Relaxed structures: amorphous As17Te45S38

A learned potential made each cell by melting and quenching, and DFT then relaxed it at 0 K.

A cell of the glass, with its volume free (As16S37Te44), relaxed in r2SCAN+rVV10:
97
Lattice="14.3213 0 0 0 14.3213 0 0 0 14.3213" pbc="T T T"
Te 13.284 1.515 0.134
S 5.881 2.723 0.48
Te 7.294 4.917 0.646
S 12.176 13.371 0.649
Te 5.965 13.615 0.781
Te 14.308 11.105 0.953
Te 7.934 7.764 1.126
S 1.149 9.002 1.223
S 0.668 0.491 1.609
S 1.498 5.503 1.719
As 3.18 9.874 1.735
S 4.182 7.846 1.802
As 9.363 11.513 1.819
Te 12.417 3.953 1.951
As 2.131 2.157 2.142
Te 6.735 11.506 2.264
As 13.785 6.216 2.467
As 11.736 14.148 2.702
Te 8.962 2.522 2.794
S 9.518 13.531 2.82
As 11.074 8.556 3.062
S 3.499 0.663 3.208
As 2.792 6.684 3.2
S 4.323 5.033 3.422
S 9.677 10.222 3.686
Te 9.716 5.027 3.782
S 12.7 12.447 3.859
S 13.1 9.259 3.994
S 1.263 2.871 4.112
Te 6.58 2.257 4.204
Te 1.636 12.168 4.151
S 6.115 7.695 4.59
S 4.079 12.267 4.576
S 14.049 5.912 4.709
S 10.723 7.501 5.094
Te 1.685 9.571 5.143
As 2.465 1.228 5.197
As 5.314 5.681 5.366
As 12.977 7.727 5.647
Te 12.534 3.07 5.868
Te 8.476 12.618 5.956
Te 10.828 0.816 6.204
S 4.042 2.407 6.224
Te 4.348 10.488 6.192
Te 13.014 13.274 6.217
Te 8.746 4.934 6.445
Te 7.515 8.502 6.425
S 3.588 6.609 6.549
Te 7.946 2.281 6.608
S 5.473 14.25 7.145
Te 11.075 11.112 7.339
Te 1.849 3.301 7.808
Te 11.705 4.77 7.803
Te 6.571 12.195 7.838
S 2.762 11.147 7.994
S 13.387 10.37 8.055
As 3.572 0.04 8.41
S 6.072 8.747 8.396
Te 3.793 5.218 8.5
Te 9.995 8.623 8.563
S 13.543 0.3 8.773
S 5.912 7.031 9.429
S 3.712 12.265 9.42
Te 14.053 4.092 9.593
As 13.06 8.772 9.616
S 9.252 2.448 9.664
Te 2.18 7.818 10.088
S 4.245 1.219 10.166
As 0.08 13.185 10.17
Te 11.016 14.101 10.2
Te 8.373 6.119 10.298
S 11.095 9.433 10.557
Te 7.297 3.488 10.74
Te 6.511 0.367 10.938
As 11.028 2.897 11.01
S 8.524 11.478 10.988
S 10.694 5.244 11.13
S 12.519 12.418 11.162
Te 0.564 9.73 11.311
Te 1.108 5.663 11.448
S 4.776 4.47 11.936
As 1.618 2.059 11.988
S 0.365 0.185 12.214
Te 9.217 13.587 12.287
Te 5.247 12.722 12.513
Te 7.368 10.23 12.626
Te 5.647 6.324 13.237
Te 9.386 8.263 13.188
Te 13.17 7.383 13.268
S 3.346 1.457 13.403
Te 10.121 2.176 13.364
S 0.447 3.34 13.468
Te 2.149 12.179 13.583
Te 11.403 5.19 13.731
S 3.574 10.226 13.8
As 3.992 3.539 13.991
Te 11.818 9.734 14.214

A cell of the glass, with its volume free (As18S39Te46), relaxed in r2SCAN+rVV10:
103
Lattice="14.6532 0 0 0 14.6532 0 0 0 14.6532" pbc="T T T"
Te 14.194 10.673 0.159
S 12.687 1.32 0.253
Te 0.88 4.34 0.48
Te 3.254 11.956 0.547
Te 5.606 14.575 0.46
Te 7.45 9.935 0.586
S 8.175 5.74 0.687
Te 9.292 1.599 0.826
S 4.795 6.341 0.825
S 10.641 8.77 0.927
S 1.831 10.082 0.963
S 11.398 4.77 1.264
S 10.252 10.719 1.358
As 12.1 14.096 1.432
Te 0.09 7.184 1.594
S 6.124 3.358 1.695
Te 7.848 14.246 2.038
As 6.402 5.616 2.13
S 2.207 0.864 2.213
As 9.645 5.645 2.398
S 14.079 13.538 2.406
S 4.11 0.932 2.943
S 14.045 2.862 3.117
As 4.445 3.196 3.243
As 12.632 4.659 3.27
S 11.216 0.182 3.358
As 3.797 8.28 3.414
S 5.945 10.094 3.434
Te 8.981 3.301 3.473
Te 13.181 8.757 3.523
Te 1.983 6.291 4.072
As 13.181 14.245 4.409
S 2.744 9.977 4.566
As 4.554 11.364 4.639
S 11.031 3.777 4.659
S 5.869 2.982 4.962
S 14.561 3.605 4.966
S 4.861 7.086 5.024
Te 7.185 7.979 4.982
Te 7.941 12.373 4.985
Te 10.62 8.997 5.232
S 12.544 12.23 5.223
Te 1.681 13.15 5.362
Te 0.12 7.696 5.575
S 2.869 2.852 5.985
S 9.617 1.289 6.182
As 4.655 1.501 6.191
Te 0.912 1.351 6.578
Te 7.952 5.861 6.685
Te 7.72 14.526 6.654
Te 8.703 10.443 6.929
S 5.138 10.909 6.873
As 13.921 12.35 7.037
S 12.181 5.78 7.104
S 2.377 14.195 7.449
Te 12.179 8.212 7.506
As 3.601 9.321 7.484
S 13.402 14.441 7.688
S 12.287 2.636 7.777
As 10.434 12.404 7.81
S 5.875 2.083 8.067
As 10.323 1.679 8.327
S 1.968 10.763 8.348
S 12.155 11.209 8.547
S 0.945 2.85 8.552
S 9.466 3.765 8.729
Te 5.371 4.334 8.784
Te 1.875 6.537 8.757
As 11.622 4.544 8.928
Te 7.913 7.467 8.959
Te 5.267 13.127 9.242
S 4.937 9.081 9.332
S 9.323 12.863 9.802
Te 14.464 7.942 9.96
As 14.363 1.797 10.137
Te 7.348 11.508 10.101
As 14.583 13.013 10.082
Te 10.283 7.007 10.284
As 1.715 9.853 10.363
Te 4.06 7.069 10.521
S 1.273 0.133 10.675
Te 3.785 3.075 10.749
S 0.323 3.753 11.308
Te 5.363 0.352 11.477
Te 7.999 2.105 11.454
Te 12.392 13.736 11.501
S 0.75 11.474 11.579
S 10.254 3.19 12.105
S 6.367 7.823 12.136
Te 10.331 9.987 12.088
Te 9.579 5.449 12.492
Te 4.257 11.346 12.666
Te 9.228 0.082 12.908
Te 6.805 12.974 13.049
Te 13.497 4.167 13.145
Te 4.565 4.491 13.06
Te 2.294 6.058 13.156
Te 14.223 0.275 13.399
Te 13.745 8.115 13.786
As 9.149 8.443 13.837
Te 5.207 8.758 13.934
Te 11.182 11.965 13.909
Te 2.34 1.727 14.589

A cell of the glass, with its volume free (As16S37Te44), relaxed in r2SCAN+rVV10:
97
Lattice="14.3766 0 0 0 14.3766 0 0 0 14.3766" pbc="T T T"
Te 2.192 6.555 0.182
S 5.218 14.133 0.2
Te 11.174 9.725 0.257
As 5.714 2.968 0.564
S 8.415 11.731 0.64
Te 13.574 8.344 0.701
S 6.143 5.196 0.983
Te 8.209 14.146 0.985
As 3.359 13.607 1.149
Te 1.276 4.085 1.182
S 11.981 4.15 1.167
S 7.482 8.578 1.399
Te 10.874 0.224 1.541
Te 4.443 6.693 1.822
As 6.947 10.63 1.985
Te 10.055 4.973 2.444
S 2.528 9.983 2.408
S 8.505 2.93 2.517
Te 4.637 1.92 2.741
As 0.388 10.727 2.707
As 13.522 4.507 2.773
Te 11.133 7.841 2.897
S 14.009 2.35 3.333
Te 3.848 11.772 3.302
S 10.185 11.462 3.638
Te 9.512 1.237 3.874
Te 0.937 13.018 3.878
S 12.81 13.254 3.862
Te 2.621 5.519 3.974
Te 8.573 7.549 4.038
S 14.104 9.531 4.527
Te 4.751 3.895 4.637
S 5.726 8.753 4.616
Te 8.116 10.442 4.552
S 6.763 13.016 4.592
S 10.897 2.832 5.246
As 11.786 11.791 5.253
S 1.945 1.361 5.574
As 0.049 2.634 5.587
S 6.88 1.896 5.714
S 0.845 4.725 5.684
S 2.658 8.732 5.779
As 4.56 9.905 6.046
As 1.133 10.35 6.131
Te 12.555 7.105 6.167
As 6.102 14.117 6.348
S 10.794 13.47 6.499
Te 8.942 6.417 6.599
As 9.071 12.196 7.24
Te 6.239 6.094 7.319
S 14.103 13.989 7.514
As 1.818 0.442 7.639
Te 10.972 2.219 7.601
Te 11.049 8.793 7.635
Te 6.895 2.969 7.89
S 0.288 9.31 8.007
S 7.557 9.634 8.014
S 7.722 13.84 7.982
Te 13.434 5.253 8.123
Te 2.966 6.422 8.383
Te 5.281 8.563 8.44
S 12.987 10.338 8.426
S 4.679 2.591 8.56
S 4.896 11.819 8.809
S 9.834 3.875 8.9
Te 1.443 2.684 9.086
S 9.899 11.697 9.299
As 2.734 12.026 9.555
As 5.409 13.84 9.769
Te 13.661 13.656 9.932
Te 11.474 5.455 9.985
As 8.131 10.394 10.081
Te 13.336 2.044 10.205
S 9.345 8.649 10.817
S 3.314 13.845 10.769
Te 6.856 4.871 10.967
Te 2.639 6.2 11.065
Te 0.261 7.741 11.168
S 2.675 10.446 11.174
Te 4.555 3.105 11.355
S 6.749 13.292 11.533
Te 7.389 1.223 11.552
Te 10.242 1.167 11.7
Te 11.854 10.39 11.953
Te 5.618 8.031 12.348
S 13.982 11.37 12.619
As 4.072 11.39 12.696
Te 8.924 5.004 12.793
Te 14.336 3.123 13.108
Te 13.188 6.425 13.088
Te 8.33 8.575 13.21
Te 13.246 13.62 13.182
Te 1.274 0.71 13.404
S 9.835 2.801 13.41
S 3.821 3.218 13.762
S 4.368 9.427 13.853
S 2.399 12.112 14.081

A cell of the glass, with its volume free (As18S39Te46), relaxed in r2SCAN+rVV10:
103
Lattice="14.7214 0 0 0 14.7214 0 0 0 14.7214" pbc="T T T"
Te 7.985 9.55 0.019
As 3.893 12.846 0.132
Te 7.503 2.674 0.322
S 0.931 10.375 0.507
Te 3.49 3.073 0.817
Te 10.212 12.649 0.79
Te 11.714 3.609 0.948
Te 7.104 14.202 0.912
Te 0.651 12.732 1.383
Te 3.764 9.061 1.528
S 11.644 10.772 1.502
Te 6.504 11.44 1.472
Te 1.597 4.929 1.645
S 11.387 14.518 1.681
Te 14.532 8.915 2.07
Te 0.201 1.057 2.228
Te 9.563 3.213 2.429
Te 5.211 6.896 2.567
Te 10.638 7.388 2.655
Te 2.918 1.288 2.938
S 6.231 3.949 3.159
Te 12.95 6.128 3.453
Te 8.622 5.773 3.588
As 10.186 14.408 3.631
Te 2.915 6.001 3.832
S 4.6 12.415 3.849
Te 7.494 9.637 3.932
Te 3.334 10.4 3.979
Te 0.146 10.278 4.553
S 11.203 12.602 4.579
Te 6.344 0.724 4.788
S 11.558 1.103 4.807
S 0.165 3.137 4.864
Te 4.892 3.121 4.871
As 12.986 14.042 4.861
S 12.629 9.506 5.321
Te 6.692 11.914 5.383
S 1.976 0.168 5.457
Te 6.706 7.664 5.732
As 13.346 7.434 5.808
As 11.016 4.73 5.999
As 0.912 4.782 6.165
As 0.918 1.727 6.564
Te 9.198 10.802 6.703
S 11.442 6.762 6.867
S 6.276 14.461 6.934
S 2.478 3.462 7.093
S 13.266 14.192 7.084
S 12.563 3.374 7.206
S 9.26 4.349 7.404
Te 3.072 7.813 7.408
As 0.335 12.805 7.404
Te 3.631 10.505 7.585
S 13.973 4.583 7.925
Te 8.033 8.571 8.046
Te 3.614 14.236 8.186
S 6.026 5.175 8.264
Te 5.295 2.89 8.48
Te 10.173 12.766 8.464
As 8.484 1.181 8.551
S 13.685 11.487 8.688
Te 0.516 7.793 8.784
S 1.239 14.004 9.072
As 10.469 4.133 9.331
S 8.371 13.862 9.594
S 10.306 1.908 9.762
Te 5.129 10.539 9.861
S 6.954 2.052 9.976
Te 4.563 6.328 9.952
Te 0.518 10.19 10.021
As 1.029 2.48 10.06
Te 11.354 8.533 10.34
S 4.446 14.135 10.473
S 13.606 1.957 10.691
S 0.974 4.666 10.718
S 8.889 5.01 10.738
Te 12.947 6.416 11
S 8.546 10.531 10.989
As 3.529 12.174 11.201
As 11.7 11.761 11.264
S 11.719 14.053 11.335
Te 8.838 8.138 11.573
As 13.866 14.667 11.695
S 2.303 1.98 11.91
Te 2.865 8.197 11.944
Te 5.318 4.619 12.084
S 9.584 11.724 12.249
As 14.171 8.167 12.616
As 1.895 4.114 12.727
Te 10.201 4.483 12.773
S 4.861 11.842 13.013
Te 9.244 1.919 13.123
S 13.022 11.334 13.117
S 1.253 7.011 13.389
Te 5.476 8.65 13.444
S 13.338 0.533 13.847
Te 6.802 6.213 13.756
S 14.659 3.699 13.939
As 11.595 9.888 14.1
S 1.798 13.395 14.087
As 0.586 1.541 14.337
S 12.822 7.924 14.432
S 4.971 0.133 14.56

A cell of the glass, with its volume free (As16S37Te44), relaxed in r2SCAN+rVV10:
97
Lattice="14.3329 0 0 0 14.3329 0 0 0 14.3329" pbc="T T T"
S 2.287 4.87 0.234
Te 8.184 0.944 0.259
Te 0.362 7.991 0.845
Te 6.953 6.525 0.99
S 3.112 11.117 1.102
As 3.696 1.176 1.445
Te 9.386 7.718 1.448
S 12.845 14.307 1.529
Te 11.554 10.833 1.833
As 3.834 4.735 1.907
Te 2.864 8.668 1.928
Te 6.992 10.608 2.002
As 13.744 12.31 2.037
Te 9.501 3.422 2.257
Te 8.974 13.612 2.287
Te 13.656 4.559 2.352
As 0.149 1.202 2.633
Te 7.081 4.41 2.936
Te 13.109 8.777 2.934
S 1.808 14.063 2.893
S 3.192 2.809 2.987
S 2.954 6.171 3.371
Te 11.264 5.372 3.644
Te 5.976 8.507 3.647
Te 6.521 13.54 3.583
Te 2.333 10.545 4.231
S 11.699 1.727 4.581
S 13.565 0.902 4.772
Te 7.278 1.545 4.95
Te 8.644 6.523 5.238
S 10.923 9.314 5.226
Te 3.44 0.28 5.487
Te 1.634 4.648 5.452
S 10.773 12.701 5.456
As 12.223 3.733 5.586
S 5.568 9.958 5.636
Te 0.334 7.055 5.979
Te 2.739 8.512 6.098
S 13.631 10.909 6.075
S 5.625 4.976 6.21
Te 11.057 7.234 6.609
As 11.427 10.938 6.738
Te 2.553 12.269 6.7
Te 8.045 4.408 6.897
As 10.005 14.306 6.929
As 14.221 12.838 7.063
Te 5.702 0.919 7.183
S 10.827 4.264 7.214
As 7.685 12.048 7.178
As 6.516 8.784 7.354
Te 0.526 2.93 7.452
S 8.41 9.969 7.658
S 4.453 4.319 7.752
S 11.837 0.801 7.994
S 5.668 11.965 8.391
Te 3.096 6.275 8.569
S 9.24 12.909 8.592
S 5.473 10.011 9.023
S 13.846 12.242 9.226
Te 2.048 9.298 9.325
Te 10.423 2.118 9.447
Te 13.673 8.881 9.43
Te 2.113 2.968 9.727
Te 0.582 0.108 9.832
Te 6.335 3.561 10.016
S 8.088 7.276 10.014
S 13.132 4.856 10.218
Te 10.074 5.844 10.187
S 4.852 6.847 10.205
Te 4.576 0.797 10.573
S 10.846 10.021 10.581
Te 2.712 13.01 10.874
As 13.434 6.887 11.235
As 8.727 10.461 11.185
S 5.058 5.235 11.373
Te 6.629 13.404 11.383
Te 10.816 0.243 11.482
As 0.45 4.129 11.585
S 7.914 2.8 11.722
S 7.913 8.323 11.737
S 1.196 6.301 11.779
S 1.805 9.503 11.859
Te 13.296 1.155 12.017
Te 9.243 4.711 12.541
S 3.602 9.033 12.677
S 12.687 12.115 12.705
As 11.495 10.203 12.843
As 3.039 3.121 13.294
S 9.44 11.097 13.263
As 4.327 11.019 13.564
S 6.528 13.656 13.757
Te 11.309 6.884 13.9
Te 0.387 11.736 13.961
S 6.221 9.855 14.205
S 1.969 1.359 14.289
S 4.974 2.657 14.295
Te 12.327 4.316 14.272

A cell of the glass, with its volume free (As18S39Te46), relaxed in r2SCAN+rVV10:
103
Lattice="14.7723 0 0 0 14.7723 0 0 0 14.7723" pbc="T T T"
S 4.615 8.197 0.011
Te 4.15 2.475 0.351
As 5.259 6.14 0.374
S 10.477 4.53 0.526
Te 14.018 3.692 0.653
Te 5.873 0.305 0.829
S 7.454 6.636 0.836
S 2.091 1.635 1.398
Te 0.923 5.792 1.368
Te 7.814 9.701 1.37
Te 11.494 13.794 1.365
S 2.032 11.599 1.681
Te 8.307 12.436 1.735
S 4.064 11.596 1.774
Te 14.133 14.537 1.819
As 11.409 9.153 1.93
Te 9.96 1.154 2.012
S 12.326 7.194 2.424
S 6.879 3.903 2.464
S 14.003 10.774 2.807
Te 4.672 13.761 2.908
As 7.556 5.981 3
S 9.34 8.86 3.034
As 2.744 1.821 3.602
S 3.611 3.884 3.655
As 1.259 10.972 3.765
Te 5.228 7.198 3.931
Te 1.107 6.201 4.035
As 12.294 11.685 3.979
Te 7.461 12.848 4.324
Te 0.279 2.363 4.407
As 5.779 3.385 4.425
S 5.958 1.235 4.488
As 6.123 9.985 4.486
Te 13.511 7.678 4.599
Te 13.718 13.935 4.702
S 1.159 12.997 4.879
S 4.174 10.78 5.17
Te 12.454 4.883 5.283
S 9.736 12.648 5.401
Te 11.755 2.145 5.779
S 12.243 10.457 5.894
Te 8.234 4.736 5.98
As 10.006 10.623 6.374
Te 10.434 6.33 6.54
Te 4.074 0.397 6.558
As 5.352 6.671 6.661
S 6.745 9.603 6.682
S 4.103 4.795 6.797
Te 9.137 0.693 6.899
Te 0.877 3.197 6.997
S 5.816 13.5 7.077
S 3.65 8.057 7.304
As 4.647 10.095 7.43
Te 0.849 10.463 7.446
Te 0.212 7.689 7.519
Te 13.496 1.702 7.977
Te 7.932 2.96 7.996
S 2.269 14.336 8.064
S 7.349 14.254 8.164
Te 11.981 13.012 8.392
S 10.272 11.308 8.538
Te 8.315 7.626 9.03
Te 12.624 7.625 8.981
Te 4.768 4.51 9.103
Te 14.177 11.653 9.418
As 2.605 1.307 9.456
Te 11.613 3.643 9.938
Te 6.451 9.43 9.987
Te 2.239 5.423 10.199
S 0.516 0.938 10.416
S 9.239 1.085 10.927
S 6.989 13.147 10.861
S 3.908 0.254 11.023
As 11.484 1.284 11.046
Te 9.981 7.186 11.186
As 2.998 8.612 11.314
Te 13.839 8.62 11.26
As 2.437 13.373 11.311
As 9.155 13.563 11.343
Te 9.362 4.513 11.429
S 5.162 7.892 11.35
S 4.128 11.834 11.519
Te 14.739 6.216 12.219
Te 2.885 3.663 12.325
Te 0.308 2.382 12.434
S 8.737 10.329 12.433
S 11.763 11.454 12.426
Te 5.912 5.01 12.716
S 3.135 10.465 12.688
As 6.472 12.895 13.054
S 11.784 1.653 13.318
S 6.928 10.612 13.297
Te 14.479 14.085 13.529
Te 2.329 7.494 13.626
S 2.065 13.694 13.572
S 8.624 13.655 13.554
S 6.648 3.014 13.756
Te 13.723 11.304 13.82
Te 9.584 2.447 14.11
As 10.292 10.805 14.071
S 12.169 5.002 14.361
S 11.066 8.669 14.53
